Relaxed surfaces of BTiAg (P-3m1)

Miller indices refer to the conventional cell with roughly a = 3.1 Å, c = 9.9 Å. A slab's termination, or an adsorbate's site, needn't be the most stable one. Unless it was free, the lattice is the bulk crystal's, which may come from another functional.

A (0001) slab (2 Ag, 2 B and 2 Ti atoms), relaxed in RPBE:
6
Lattice="3.0445 0 0 -1.5222 2.6366 0 0 0 22.5248" pbc="T T F"
Ag 1.522 0.879 7.409
Ti 0 0 9.709
B 1.522 0.879 11.27
B 0 1.758 11.255
Ti 0 0 12.816
Ag 0 1.758 15.116

A (0001) slab with CO added as an adsorbate (8 Ag, 8 B, 1 C, 1 O and 8 Ti atoms), relaxed in RPBE with the first 16 atoms held:
26
Lattice="6.089 0 0 -3.0445 5.2732 0 0 0 22.5248" pbc="T T F"
Ag 1.522 0.879 6.159
Ag 4.567 0.879 6.159
Ag 0 3.515 6.159
Ag 3.044 3.515 6.159
Ti 0 0 8.459
Ti 3.044 0 8.459
Ti -1.522 2.637 8.459
Ti 1.522 2.637 8.459
B 1.522 0.879 10.02
B 4.567 0.879 10.02
B 0 1.758 10.005
B 3.044 1.758 10.005
B 0 3.515 10.02
B 3.044 3.515 10.02
B -1.522 4.394 10.005
B 1.522 4.394 10.005
Ti 0 0.013 11.567
Ti 3.044 0 11.566
Ti -1.511 2.63 11.567
Ti 1.511 2.63 11.567
Ag 3.044 1.759 13.852
Ag -1.523 4.393 13.852
Ag 1.523 4.393 13.852
Ag 0 1.758 13.981
C -0.013 1.732 16.148
O -0.031 1.699 17.298

A (0001) slab with CO added as an adsorbate (8 Ag, 8 B, 1 C, 1 O and 8 Ti atoms), relaxed in RPBE with the first 16 atoms held:
26
Lattice="6.089 0 0 -3.0445 5.2732 0 0 0 22.5248" pbc="T T F"
Ag 1.522 0.879 6.159
Ag 4.567 0.879 6.159
Ag 0 3.515 6.159
Ag 3.044 3.515 6.159
Ti 0 0 8.459
Ti 3.044 0 8.459
Ti -1.522 2.637 8.459
Ti 1.522 2.637 8.459
B 1.522 0.879 10.02
B 4.567 0.879 10.02
B 0 1.758 10.005
B 3.044 1.758 10.005
B 0 3.515 10.02
B 3.044 3.515 10.02
B -1.522 4.394 10.005
B 1.522 4.394 10.005
Ti 0 0 11.555
Ti -1.512 2.642 11.584
Ti 1.517 2.631 11.565
Ti -0.007 5.272 11.565
Ag 3.047 1.759 13.847
Ag -0.036 1.715 13.916
Ag 1.434 4.343 13.872
Ag -1.577 4.385 13.916
C 0.644 0.372 15.982
O 0.586 0.338 17.133
